Relaxed structures: amorphous Zr67Si33 oxynitride with 22% N

A learned potential made each cell by melting and quenching, and DFT then relaxed it at 0 K.

A cell of the glass, with its volume free (N14O51Si12Zr24), relaxed in r2SCAN+rVV10:
101
Lattice="10.8659 0 0 0 10.8659 0 0 0 10.8659" pbc="T T T"
O 4.306 10.446 0.098
O 9.807 0.59 0.211
N 3.399 2.329 0.226
N 9.06 3.685 0.23
Si 4.351 6.455 0.173
O 2.464 8.819 0.207
O 6.668 2.826 0.258
N 1.346 3.792 0.257
N 10.6 8.961 0.532
O 7.611 9.222 0.498
Zr 5.124 1.53 0.723
Zr 0.907 7.36 0.787
O 5.479 7.17 1.106
Si 3.222 9.9 1.215
O 3.152 6.404 1.361
N 1.959 0.149 1.503
Zr 3.044 4.072 1.487
Zr 7.533 7.293 1.537
Zr 10.717 3.92 1.595
O 10.386 5.995 1.571
Zr 9.244 10.019 1.701
O 8.071 1.135 2.064
O 5.011 3.393 2.138
Zr 7.257 3.532 2.089
O 7.297 5.441 2.37
O 3.896 9.243 2.492
O 5.531 0.834 2.65
O 9.088 7.98 2.685
Si 1.913 1.173 2.85
O 0.52 2.09 2.904
N 1.306 4.777 2.932
O 1.164 7.882 2.861
O 9.128 3.384 2.981
Zr 4.449 7.356 3.064
O 7.543 9.772 3.149
Si 7.004 0.447 3.18
O 2.887 2.509 3.188
O 10.29 10.604 3.444
O 6.463 7.505 3.511
Zr 10.676 6.452 3.639
Zr 9.523 1.734 4.06
O 6.576 3.603 4.114
O 2.132 0.271 4.186
N 4.609 5.598 4.206
Zr 0.935 9.406 4.168
Zr 4.589 3.288 4.268
N 7.613 1.082 4.632
Zr 1.336 3.628 4.587
Zr 6.783 5.595 4.596
N 8.867 6.037 4.665
O 3.286 7.993 4.729
Zr 8.213 8.293 4.694
O 10.363 8.245 4.936
O 5.755 10.119 5.341
O 0.572 5.458 5.375
N 10.374 2.92 5.483
O 3.041 4.111 5.516
O 4.657 1.853 5.667
Si 7.089 0.08 5.896
Zr 3.417 6.258 5.918
O 6.804 7.227 5.979
Zr 3.889 9.833 5.958
Zr 9.626 4.695 6.12
O 1.624 9.687 6.17
N 8.264 9.78 6.241
O 7.519 4.371 6.421
O 4.927 5.677 7.084
O 6.648 0.957 7.195
Si 5.115 1.585 7.219
N 4.233 8.338 7.217
O 0.812 7.516 7.358
Si 0.953 9.11 7.518
O 4.153 0.296 7.649
O 2.339 5.608 7.704
Si 8.786 9.329 7.779
Si 6.897 3.856 7.852
Zr 6.177 7.276 7.885
O 10.378 9.674 7.928
N 5.398 3.082 8.033
O 10.381 5.271 8.054
O 8.252 7.838 8.148
Si 0.916 6.17 8.258
O 8.219 3.16 8.608
O 2.615 3.29 8.7
Zr 4.027 4.641 8.697
O 6.889 5.294 8.734
O 1.854 9.583 8.788
O 8.3 10.345 8.988
Zr 3.887 9.037 9.193
O 6.022 9.055 9.173
N 4.266 7.027 9.484
O 1.068 1.428 9.668
Zr 8.853 5.101 9.665
O 0.892 6.502 9.825
Si 7.09 9.934 9.997
Si 2.062 2.629 10.08
Zr 8.359 1.894 10.306
O 6.634 0.575 10.378
Zr 0.809 10.512 10.521
O 8.172 6.533 10.724
O 4.397 4.832 10.764

A cell of the glass, with its volume free (N14O49Si11Zr24), relaxed in r2SCAN+rVV10:
98
Lattice="10.8632 0 0 0 10.8632 0 0 0 10.8632" pbc="T T T"
Si 0.651 6.898 0.029
O 8.073 8.261 0.027
Zr 8.738 1.425 0.116
N 2.294 7.199 0.079
N 3.915 10.216 0.102
O 9.891 10.379 0.337
Zr 1.283 3.662 0.542
O 7.311 0.209 0.65
O 6.045 3.499 0.666
N 0.327 5.392 0.726
N 10.611 2.194 0.912
Si 9.192 8.982 0.92
O 10.52 7.93 0.984
Zr 0.811 0.37 1.162
O 3.221 4.496 1.274
Zr 4.325 2.754 1.53
O 4.342 8.018 1.461
Zr 3.199 6.433 1.902
O 2.161 1.999 1.973
O 8.104 2.168 1.978
Zr 7.277 4.847 2.005
O 8.413 6.699 2.248
Zr 4.143 9.89 2.224
Zr 10.271 6.042 2.447
O 8.585 9.359 2.387
O 2.115 10.146 2.353
O 5.048 1.031 2.459
O 9.19 4.325 2.559
Zr 7.181 0.354 2.673
O 6.074 6.313 2.807
O 0.015 0.429 2.946
O 1.497 6.775 2.877
O 6.061 9.511 2.967
Zr 9.807 2.334 3.113
O 1.082 3.982 3.255
O 6.039 3.803 3.43
Zr 7.288 7.954 3.419
Si 2.027 2.654 3.48
O 3.589 3.033 3.654
O 8.75 0.783 4
O 3.666 5.813 3.968
Zr 1.398 10.421 4.345
O 3.291 9.493 4.436
N 10.459 6.273 4.513
Zr 1.729 5.706 4.634
N 1.397 1.721 4.698
O 6.473 0.914 4.766
Zr 5.178 2.371 4.801
Zr 5.628 5.64 4.752
O 0.156 9.004 4.921
O 9.683 3.253 4.994
O 5.945 7.712 4.995
O 7.661 5.466 5.102
O 8.528 8.142 5.101
Si 10.118 7.738 5.353
Zr 9.367 5.081 5.937
Zr 8.17 0.643 5.964
O 3.962 1.39 6.035
O 2.189 7.057 6.024
O 5.289 3.959 6.076
Zr 0.446 2.636 6.252
O 0.899 4.65 6.26
Zr 3.328 8.728 6.393
O 10.22 0.848 6.559
N 2.001 10.326 6.782
O 5.667 6.23 6.941
N 10.318 7.009 6.896
Zr 6.744 8.148 6.895
O 7.666 9.917 6.898
Si 2.93 0.85 7.138
O 7.661 2.14 7.203
O 5.023 9.038 7.314
Si 4.997 4.871 7.488
N 3.316 4.983 7.581
N 1.778 1.995 7.711
O 9.636 3.802 7.675
Zr 1.687 6.145 7.892
Zr 0.318 0.03 8.199
Si 8.695 2.658 8.315
Si 9.731 7.656 8.334
O 2.763 7.864 8.357
O 3.857 0.705 8.521
N 8.081 7.274 8.465
O 10.199 9.232 8.47
Zr 3.132 3.272 8.78
N 5.397 4.042 8.885
O 9.6 1.444 9.003
O 0.002 6.907 9.366
O 1.583 4.313 9.47
O 7.866 3.065 9.714
O 5.722 7.574 9.77
O 1.589 0.179 9.922
Si 7.284 7.115 9.991
Si 3.251 0.588 10.057
Si 6.554 4.151 10.076
Zr 3.88 8.298 10.108
N 3.346 2.212 10.624
N 7.263 5.554 10.731

A cell of the glass, with its volume free (N14O49Si12Zr23), relaxed in r2SCAN+rVV10:
98
Lattice="10.5869 0 0 0 10.5869 0 0 0 10.5869" pbc="T T T"
Zr 10.073 4.473 0.045
O 8.207 5.564 0.111
Si 8.274 1.363 0.344
O 8.404 2.97 0.378
N 5.566 2.674 0.6
Zr 7.7 7.394 0.66
Zr 1.064 1.008 0.945
N 9.407 8.572 0.966
O 4.641 5.581 1.12
Zr 3.7 3.783 1.188
Zr 4.367 9.469 1.246
O 2.153 2.571 1.679
O 7.918 1.009 1.877
O 5.696 7.84 1.994
O 10.342 2.057 2.082
O 10.031 4.932 2.097
O 2.857 10.477 2.114
Si 4.692 6.577 2.374
O 2.255 5.028 2.538
O 5.646 10.401 2.493
Zr 6.073 1.835 2.638
N 7.918 6.963 2.598
O 3.351 7.503 2.566
Si 9.971 8.809 2.567
N 0.332 10.232 2.678
N 4.461 3.108 3.128
Zr 0.905 3.465 3.099
Si 9.342 6.175 3.053
N 0.023 7.342 3.184
O 8.689 9.441 3.464
Zr 9.269 0.933 3.564
O 5.116 5.77 3.734
Zr 6.871 8.612 3.715
Zr 1.896 6.637 3.761
N 6.954 3.589 3.925
Zr 1.943 10.432 3.972
Si 5.361 4.161 4.131
O 9.62 2.908 4.153
O 1.85 1.963 4.337
O 7.315 1.057 4.497
O 9.02 5.43 4.459
Si 8.456 3.941 4.635
O 0.971 4.651 4.756
O 2.224 8.631 4.794
O 5.418 9.061 5.087
O 7.629 7.641 5.24
O 3.812 0.432 5.342
O 10.475 0.422 5.294
O 2.877 5.956 5.551
Zr 3.26 2.365 5.73
N 4.989 3.555 5.751
Zr 6.751 2.255 6.191
Si 1.428 5.169 6.211
O 0.758 6.766 6.217
Si 4.825 10.016 6.237
N 8.309 3.582 6.289
Si 7.128 7.055 6.626
O 5.781 6.157 6.653
Zr 2.649 7.703 6.711
Si 10.276 0.828 6.858
O 2.436 3.97 6.954
O 5.924 0.403 7.063
O 8.687 0.645 7.249
O -0.001 2.422 7.265
Si 9.542 3.722 7.401
O 0.186 4.835 7.386
O 8.383 6.439 7.412
N 3.952 9.177 7.459
Zr 4.732 4.689 7.636
O 6.633 8.359 7.551
O 0.886 0.143 7.699
O 3.299 1.627 7.672
Zr 10.17 7.144 7.967
N 6.144 3.065 8.229
N 3.435 6.325 8.25
N 1.502 8.139 8.36
Zr 7.565 9.952 8.431
O 8.89 4.011 8.834
Zr 2.464 10.103 8.788
Zr 1.883 2.988 8.877
Zr 5.097 7.631 8.868
N 9.247 8.884 8.851
O 5.888 5.737 9.227
Zr 4.921 1.747 9.396
O 3.813 3.571 9.443
O 0.005 6.317 9.722
O 7.154 0.823 9.841
Zr 2.169 6.707 9.789
Zr 6.96 4.085 9.879
O 2.448 1.33 9.951
O 4.394 10.421 10.042
O 0.311 2.673 10.076
O 6.433 8.624 10.114
O 1.778 4.685 10.297
Si 10.01 9.441 10.256
O 3.642 8.01 10.378
O 1.054 9.702 10.413
O 9.616 0.488 10.522

A cell of the glass, with its volume free (N14O51Si12Zr24), relaxed in r2SCAN+rVV10:
101
Lattice="11.0255 0 0 0 11.0255 0 0 0 11.0255" pbc="T T T"
N 5.466 4.066 0.256
O 10.36 5.595 0.324
Zr 3.19 8.318 0.296
Si 10.798 9.096 0.337
O 1.366 9.292 0.32
O 4.714 9.673 0.291
Zr 1.784 1.586 0.522
O 4.669 6.753 0.452
O 9.966 3.271 1.011
Zr 9.059 0.997 1.485
O 7.435 2.338 1.547
Zr 8.119 7.974 1.657
O 10.056 8.627 1.678
O 7.826 10.375 1.697
O 0.111 1.009 1.763
O 3.286 5.005 1.774
Zr 5.774 10.373 1.835
O 5.035 1.346 2.099
O 3.111 8.046 2.227
Zr 5.689 3.34 2.301
O 6.209 8.275 2.305
O 2.426 2.095 2.41
Zr 10.262 4.883 2.439
O 8.626 6.212 2.624
Zr 4.582 6.88 2.781
O 6.058 5.379 2.865
O 0.749 6.041 3.063
O 0.552 3.452 3.208
Zr 2.477 4.186 3.348
O 9.41 1.14 3.616
N 4.756 10.283 3.59
O 1.798 10.747 3.644
Zr 3.732 1.063 3.687
Zr 0.516 1.491 3.782
N 4.299 3.44 3.899
O 9.219 4.09 3.989
N 6.913 3.051 4.153
Zr 7.569 5.204 4.222
O 2.934 6.021 4.315
Si 1.377 6.544 4.501
O 4.947 7.683 4.65
O 1.113 8.13 4.676
Si 4.655 9.252 4.92
Si 1.665 9.656 4.864
O 2.208 1.947 5.077
Zr 8.606 2.233 5.073
Si 5.481 3.21 5.114
N 4.887 1.604 5.464
O 8.39 6.516 5.457
O 3.133 9.528 5.544
O 10.6 2.476 5.603
O 0.728 5.469 5.58
O 0.63 10.468 5.864
N 5.697 9.886 6.127
N 6.148 4.437 6.183
Si 5.785 0.536 6.382
O 7.399 0.988 6.463
O 8.692 3.769 6.704
Zr 3.155 2.124 6.847
O 3.684 3.97 6.837
Zr 10.776 4.201 6.798
O 8.17 8.937 7.092
Zr 4.608 5.82 7.161
O 3.001 7.04 7.193
Zr 8.439 7.002 7.275
O 6.162 7.424 7.336
Si 6.532 9.015 7.351
Si 7.252 4.08 7.47
O 1.298 3.071 7.671
O 10.291 6.224 7.748
O 5.095 1.004 7.817
Zr 0.789 10.608 7.836
O 2.583 0.407 7.97
O 1.173 8.711 8.165
O 9.709 0.005 8.35
O 7.475 5.457 8.336
O 6.967 2.847 8.483
Si 2.52 7.814 8.508
Zr 7.48 0.552 8.649
N 6.402 9.909 8.767
N 4.734 5.509 9.085
O 3.574 8.887 9.145
N 10.562 4.043 9.242
Si 0.894 2.988 9.286
Zr 4.44 10.781 9.416
Zr 0.11 6.415 9.612
N 0.533 1.338 9.658
Si 10.036 0.681 9.816
N 2.142 6.753 9.867
O 10.336 8.112 10.136
O 6.018 0.927 10.233
N 8.667 1.476 10.311
Zr 6.358 5.83 10.344
N 2.076 3.405 10.434
Zr 6.873 2.685 10.627
O 8.085 4.461 10.6
Si 9.68 4.186 10.71
Zr 3.494 4.958 10.699
O 3.205 0.613 10.758
O 7.579 7.324 10.95
O 10.073 10.538 10.983

A cell of the glass, with its volume free (N14O49Si11Zr24), relaxed in r2SCAN+rVV10:
98
Lattice="10.653 0 0 0 10.653 0 0 0 10.653" pbc="T T T"
Si 2.215 3.244 0.033
N 10.149 6.718 0.169
Zr 6.066 0.227 0.339
Si 5.751 7.642 0.302
O 2.488 7.783 0.35
O 0.299 9.508 0.419
O 7.311 7.187 0.522
O 3.677 3.702 0.584
O 8.511 4.654 0.591
Zr 9.067 8.519 0.563
O 6.23 3.522 0.718
O 4.86 6.34 0.846
Zr 8.287 2.644 0.946
Zr 10.574 4.941 1.101
N 5.324 9.036 1.12
N 1.558 2.233 1.265
O 9.713 0.935 1.445
O 7.171 1.042 1.798
Zr 3.083 6.824 2.024
Zr 5.751 4.801 2.238
N 1.521 5.562 2.405
N 4.654 0.554 2.503
O 9.871 3.388 2.49
Zr 3.184 2.024 2.589
N 8.706 8.407 2.619
Si 4.683 9.501 2.626
O 7.374 3.336 2.791
O 3.213 8.728 2.843
O 1.898 0.429 3.147
Zr 0.123 1.557 3.061
N 7.049 5.974 3.246
O 4.731 3.292 3.29
O 9.714 5.887 3.328
O 4.421 6.124 3.402
Si 8.412 6.944 3.4
Zr 6.216 1.736 3.544
Si 0.686 5.995 3.795
O 5.584 8.952 3.903
O 1.838 2.722 4.065
O 1.093 7.486 4.235
O 10.297 10.36 4.173
Zr 8.687 3.811 4.343
Zr 1.68 9.453 4.338
Zr 8.477 9.526 4.433
O 6.993 0.23 4.704
O 9.616 2.064 4.741
Zr 5.814 6.995 4.67
O 0.641 4.839 4.964
N 8.131 7.495 5.037
O 6.905 3.043 5.133
O 4.732 1.545 5.332
Si 1.538 3.546 5.405
O 3.498 9.375 5.445
O 8.702 5.006 5.911
O 2.951 4.179 6.003
N 5.558 5.507 6.035
Zr 5.347 10.388 6.003
Zr 5.214 3.506 6.077
N 1.101 9.844 6.288
Si 8.675 6.545 6.373
Zr 10.269 0.568 6.535
O 0.803 2.597 6.507
O 8.829 9.762 6.543
O 5.797 8.387 6.691
O 10.143 6.995 6.903
Zr 2.628 8.95 7.225
Si 2.809 5.209 7.372
N 3.179 6.845 7.377
O 8.787 2.179 7.546
N 6.634 0.22 7.644
O 7.565 6.766 7.587
O 6.123 2.846 7.789
O 1.281 4.918 7.819
Zr 5.31 6.447 7.827
O 3.548 0.012 7.887
Si 7.32 1.712 8.117
Zr 7.448 9.011 8.135
O 4.04 4.497 8.219
Zr 10.643 3.207 8.377
O 0.012 0.8 8.523
O 9.573 4.937 8.678
Zr 0.235 6.64 8.71
O 1.278 8.47 8.85
O 9.024 7.91 9.097
Si 3.224 0.898 9.237
N 2.089 2.237 9.288
O 6.27 5.211 9.253
O 5.707 7.958 9.327
Zr 5.22 3.371 9.709
Zr 8.109 5.929 9.693
O 7.324 1.875 9.787
N 4.646 1.339 9.982
O 7.658 9.767 10.152
O 2.384 10.424 10.204
O 9.992 2.732 10.268
O 1.309 4.565 10.327
Si 1.656 8.949 10.353
Zr 0.433 0.963 10.52

A cell of the glass, with its volume free (N14O49Si12Zr23), relaxed in r2SCAN+rVV10:
98
Lattice="10.7508 0 0 0 10.7508 0 0 0 10.7508" pbc="T T T"
Zr 5.677 3.021 0.162
O 6.524 7.543 0.205
Zr 0.351 4.364 0.344
N 0.287 10.106 0.32
Si 8.402 4.766 0.362
O 0.401 6.627 0.468
O 4.041 6.94 0.6
O 0.692 2.283 0.686
O 2.376 4.412 0.806
O 5.068 10.298 0.836
Si 6.693 0.024 0.894
O 6.757 1.646 1.034
N 9.141 3.359 0.96
O 4.012 2.058 1.231
O 5.292 4.466 1.484
O 8.204 5.882 1.548
Si 7.42 7.366 1.544
O 8.777 8.242 1.63
Zr 3.706 5.475 1.815
Si 0.523 10.363 1.948
N 9.846 0.611 2.189
O 1.989 0.313 2.278
Zr 10.301 7.082 2.298
O 7.092 10.287 2.412
N 0.08 4.723 2.601
O 0.616 8.918 2.748
Zr 3.861 0.711 2.76
Zr 9.756 2.84 2.901
O 6.492 7.462 2.862
Si 8.476 0.111 3.094
O 1.422 6.716 3.382
O 2.791 4.541 3.625
O 8.134 1.617 3.683
Si 1.264 5.102 3.73
O 4.021 9.559 3.703
O 3.878 6.943 3.773
O 5.556 1.345 4.12
O 0.475 2.201 4.163
O 9.437 6.901 4.198
Zr 2.172 8.457 4.248
O 8.883 9.804 4.184
O 8.592 3.983 4.35
O 5.759 4.363 4.338
Zr 5.494 8.241 4.34
N 3.145 1.689 4.622
Zr 6.946 2.843 4.84
O 1.537 10.422 4.812
Si 1.543 1.319 4.964
Zr 4.199 5.241 5.035
O 0.821 5.023 5.319
Si 4.555 1.388 5.451
Zr 9.519 5.341 5.528
O 0.535 8.234 5.631
Zr 9.197 8.489 5.605
O 7.049 8.486 5.694
O 5.182 6.848 5.902
O 2.907 8.489 6.272
O 5.295 2.581 6.363
O 4.902 0.153 6.452
O 1.078 1.377 6.57
O 7.918 2.14 6.554
O 9.968 10.197 6.591
N 3.376 4.679 6.847
Zr 1.161 9.814 6.824
N 8.835 6.701 6.892
O 9.969 3.822 7.085
O 6.83 4.894 7.199
Zr 6.76 7.086 7.249
Zr 9.738 1.371 7.336
Zr 1.394 4.421 7.469
Zr 6.286 1.067 7.716
O 8.032 0.027 7.973
Zr 3.067 7.488 8.048
Zr 4.976 4.391 8.102
N 1.352 6.228 8.234
Zr 8.288 4.011 8.409
O 6.842 8.6 8.548
N 1.458 8.845 8.697
O 6.446 2.832 8.752
N 5 6.371 8.771
O 0.204 0.516 8.891
O 9.368 8.666 9.047
O 9.107 2.244 9.077
Si 8.026 9.546 9.118
O 1.309 3.489 9.248
Zr 10.599 7.139 9.311
O 5.281 0.603 9.354
N 4.224 8.73 9.47
O 4.087 3.359 9.616
Si 1.257 10.207 9.723
N 9.454 5.247 9.792
N 2.724 0.304 9.989
Si 4.246 10.29 10.053
Si 5.063 7.417 10.158
O 7.051 4.534 10.256
Zr 2.523 2.334 10.563
N 7.911 10.424 10.551
Zr 9.693 1.065 10.742
